Relaxed crystal structures

La4C (P-31m), relaxed in r2SCAN:
{"group": "P-31m", "cell": {"a": 6.57, "c": 13.059}, "sites": [["La", "6k", 0.3513, 0, 0.1136], ["La", "6k", 0.6834, 0, 0.3871], ["C", "2c", "1/3", "2/3", 0], ["C", "1b", 0, 0, 0.5]]}

La4C (P31m), relaxed in r2SCAN:
{"group": "P31m", "cell": {"a": 6.6, "c": 12.498}, "sites": [["La", "1a", 0, 0, 0], ["La", "2b", "1/3", "2/3", -0.0135], ["La", "3c", 0.3588, 0, 0.2587], ["La", "3c", 0.6674, 0, 0.4989], ["La", "3c", 0.3039, 0, 0.7513], ["C", "2b", "1/3", "2/3", 0.3739], ["C", "1a", 0, 0, 0.6257]]}

La4C (P3m1), relaxed in r2SCAN:
{"group": "P3m1", "cell": {"a": 3.751, "c": 13.023}, "sites": [["La", "1a", 0, 0, 0], ["La", "1b", "1/3", "2/3", 0.2831], ["C", "1a", 0, 0, 0.3937], ["La", "1c", "2/3", "1/3", 0.507], ["La", "1b", "1/3", "2/3", 0.782]]}

La6ZnC3 (R-3), relaxed in r2SCAN:
{"group": "R-3", "cell": {"a": 6.55, "c": 22.345}, "sites": [["La", "18f", 0.3349, -0.0006, 0.3983], ["Zn", "3b", 0, 0, 0.5], ["C", "3a", 0, 0, 0], ["C", "6c", 0, 0, 0.3321]]}

Lu7AlC2 (Fm-3m), relaxed in r2SCAN:
{"group": "Fm-3m", "cell": {"a": 9.636}, "sites": [["Lu", "24d", 0, 0.25, 0.25], ["Lu", "4b", 0.5, 0.5, 0.5], ["Al", "4a", 0, 0, 0], ["C", "8c", 0.25, 0.25, 0.25]]}

Lu6AgC2Bi (Fm-3m), relaxed in r2SCAN:
{"group": "Fm-3m", "cell": {"a": 9.491}, "sites": [["Lu", "24d", 0, 0.25, 0.25], ["Ag", "4b", 0.5, 0.5, 0.5], ["Bi", "4a", 0, 0, 0], ["C", "8c", 0.25, 0.25, 0.25]]}

Zr8Au4C3 (R-3m), relaxed in r2SCAN:
{"group": "R-3m", "cell": {"a": 6.758, "c": 20.794}, "sites": [["Zr", "6c", 0, 0, 0.2719], ["Zr", "18h", 0.4929, 0.5071, 0.2722], ["Au", "3b", 0, 0, 0.5], ["Au", "9d", 0.5, 0, 0.5], ["C", "9e", 0.5, 0, 0]]}

Lu6AgC2Bi (R-3m), relaxed in r2SCAN:
{"group": "R-3m", "cell": {"a": 6.712, "c": 32.906}, "sites": [["Lu", "18h", 0.5031, 0.4969, 0.1271], ["Lu", "18h", 0.5047, 0.4953, 0.3778], ["Ag", "6c", 0, 0, 0.1224], ["Bi", "6c", 0, 0, 0.3737], ["C", "3a", 0, 0, 0], ["C", "3b", 0, 0, 0.5], ["C", "6c", 0, 0, 0.2516]]}

La8PbC (P-31m), relaxed in r2SCAN:
{"group": "P-31m", "cell": {"a": 6.478, "c": 9.163}, "sites": [["La", "6k", 0.3038, 0, 0.3224], ["La", "2c", "1/3", "2/3", 0], ["Pb", "1a", 0, 0, 0], ["C", "1b", 0, 0, 0.5]]}
